Relaxed crystal structures

RbNa5As2 (Immm), relaxed in HSEsol:
{"group": "Immm", "cell": {"a": 4.955, "b": 8.9, "c": 11.362}, "sites": [["Rb", "2a", 0, 0, 0], ["Na", "2d", 0.5, 0, 0.5], ["Na", "8l", 0, 0.1758, 0.3022], ["As", "4j", 0.5, 0, 0.2528]]}

Na3As (P63/mmc), relaxed in HSEsol:
{"group": "P6_3/mmc", "cell": {"a": 5.018, "c": 8.934}, "sites": [["As", "2c", "1/3", "2/3", 0.25], ["Na", "2b", 0, 0, 0.25], ["Na", "4f", "1/3", "2/3", 0.5808]]}

Na3As (P63cm), relaxed in HSEsol:
{"group": "P6_3cm", "cell": {"a": 8.701, "c": 8.907}, "sites": [["As", "6c", 0.3313, 0, 0.75], ["Na", "2a", 0, 0, 0.2872], ["Na", "4b", "1/3", "2/3", 0.2303], ["Na", "6c", 0.3056, 0, 0.0811], ["Na", "6c", 0.3577, 0, 0.4189]]}

NaAs (P212121), relaxed in HSEsol:
{"group": "P2_12_12_1", "cell": {"a": 6.199, "b": 5.864, "c": 10.416}, "sites": [["Na", "4a", 0.4132, 0.9026, 0.0421], ["Na", "4a", 0.1476, 0.6359, 0.3281], ["As", "4a", 0.2894, 0.1341, 0.2887], ["As", "4a", 0.4197, 0.402, 0.124]]}

NaAs (P21/c), relaxed in HSEsol:
{"group": "P2_1/c", "cell": {"a": 6.193, "b": 5.81, "c": 11.461, "beta": 116.95}, "sites": [["Na", "4e", 0.2183, 0.3891, 0.3308], ["Na", "4e", 0.2338, 0.6617, 0.0307], ["As", "4e", 0.3206, 0.8922, 0.2887], ["As", "4e", 0.3133, 0.1591, 0.12]]}

Rb2As3 (Fmmm), relaxed in HSEsol:
{"group": "Fmmm", "cell": {"a": 9.121, "b": 15.179, "c": 10.025}, "sites": [["Rb", "8f", 0.25, 0.25, 0.25], ["Rb", "8i", 0, 0, 0.2629], ["As", "8h", 0, 0.1564, 0], ["As", "16o", 0.2245, 0.0779, 0]]}

RbAs (P212121), relaxed in HSEsol:
{"group": "P2_12_12_1", "cell": {"a": 6.911, "b": 6.511, "c": 11.993}, "sites": [["Rb", "4a", 0.4011, 0.9193, 0.0347], ["Rb", "4a", 0.1392, 0.6524, 0.3333], ["As", "4a", 0.3238, 0.1586, 0.2804], ["As", "4a", 0.4328, 0.42, 0.1437]]}

Na3As (Fm-3m), relaxed in HSEsol:
{"group": "Fm-3m", "cell": {"a": 7.046}, "sites": [["As", "4a", 0, 0, 0], ["Na", "4b", 0.5, 0.5, 0.5], ["Na", "8c", 0.25, 0.25, 0.25]]}
